Relaxed structures: SrSn0.25Ti0.75O3/Y0.5Bi0.5ScO3 on SrTiO3(001)

Each layer is strained to the substrate's lattice, and an alloy is one ordered cell. In a superlattice, the layers' middles were held while the interfaces relaxed.

A superlattice of the two layers (Bi6O72Sc13Sn3Sr11Ti8Y7), relaxed in r2SCAN:
120
Lattice="5.524 0 0 0 5.524 0 0.0002 -0.0015 48.2974" pbc="T T T"
O 3.74 0.985 0.178
O 4.563 3.743 0.185
O 0.215 0.046 2.019
O 2.55 2.801 2.067
Sr 2.756 5.475 2.131
Sr 5.523 2.701 2.15
O 4.165 1.404 3.917
O 4.115 4.169 3.912
Ti 2.741 2.725 3.992
Ti 0.015 5.486 3.988
O 1.422 1.328 4.091
O 1.322 4.096 4.091
O 5.447 0.004 5.923
Sr 5.506 2.748 5.936
Sr 2.771 5.51 5.934
O 2.814 2.768 5.974
Sn 0 -0.001 7.966
O 3.862 1.168 7.967
O 1.169 1.661 7.964
Ti 2.762 2.761 7.966
O 4.355 3.862 7.968
O 1.662 4.355 7.964
O 0.002 -0.001 10.011
Sr 0 2.761 10.015
O 2.76 2.761 9.973
Sr 2.762 5.523 10.015
Ti 0 -0.001 11.949
O 4.232 1.471 11.947
Ti 2.762 2.761 11.949
O 4.053 4.231 11.947
O 1.472 1.291 11.951
O 1.292 4.052 11.95
Sr 2.762 -0.001 13.882
Sr 0 2.761 13.882
O 2.764 2.761 13.925
O 5.522 5.523 13.887
O 1.185 1.634 15.866
Ti 2.726 2.76 15.938
O 1.648 4.334 15.853
O 3.892 1.194 16.018
O 4.327 3.877 15.993
Sn 0.002 5.51 15.952
Sr 5.512 2.703 17.934
O 2.563 2.791 17.961
O 0.203 5.5 18.001
Sr 2.738 5.488 17.962
O 4.023 1.231 19.696
O 4.31 3.973 19.719
Ti 2.815 2.872 19.948
Ti 5.442 0.089 19.98
O 1.28 1.448 20.181
O 1.61 4.321 20.255
O 3.16 2.561 21.803
O 4.963 5.466 21.836
Y 2.678 0.309 21.897
Sr 0.057 2.966 21.861
O 1.216 1.569 23.398
O 1.763 4.468 23.386
Sc 0.088 0.005 23.942
Sc 2.74 2.759 23.908
O 3.85 1.046 24.328
O 4.46 3.855 24.398
Bi 5.445 2.553 25.914
O 2.156 3.054 25.932
Y 2.9 5.252 25.895
O 0.722 0.135 25.954
O 3.816 1.061 27.441
O 4.418 3.886 27.389
Sc 0.014 0.004 27.975
Sc 2.772 2.767 27.973
O 1.125 1.645 28.538
O 1.723 4.461 28.504
Y 2.667 0.284 30.024
O 3.392 2.482 30.011
Bi 0.097 2.99 30.015
O 4.834 5.363 30.01
O 1.105 1.653 31.508
O 1.731 4.477 31.563
Sc 0 -0.001 32.057
Sc 2.762 2.761 32.057
O 3.794 1.044 32.551
O 4.42 3.868 32.606
O 0.69 0.155 34.087
Bi 5.441 2.533 34.087
O 2.139 3.038 34.087
Y 2.855 5.237 34.087
O 3.794 1.044 35.623
O 4.42 3.868 35.568
Sc 0 -0.001 36.117
Sc 2.762 2.761 36.117
O 1.731 4.477 36.611
O 1.105 1.653 36.666
Y 2.67 0.284 38.147
O 3.386 2.483 38.147
Bi 0.083 2.988 38.147
O 4.835 5.366 38.147
O 1.111 1.648 39.616
O 1.723 4.47 39.665
Sc 0.005 0 40.166
Sc 2.757 2.763 40.172
O 3.803 1.053 40.67
O 4.411 3.88 40.725
O 0.711 0.155 42.183
Bi 5.422 2.535 42.196
O 2.138 3.041 42.191
Y 2.877 5.238 42.21
O 3.837 1.065 43.719
O 4.433 3.874 43.679
Sc 0.053 -0.001 44.181
Sc 2.742 2.763 44.206
O 1.773 4.499 44.696
O 1.142 1.627 44.797
O 3.342 2.513 46.22
O 4.88 5.371 46.215
Y 2.673 0.315 46.253
Bi 0.011 2.986 46.291
O 1.085 1.627 47.829
O 1.671 4.478 47.833
Sn 5.46 -0.001 48.24
Sc 2.812 2.785 48.284
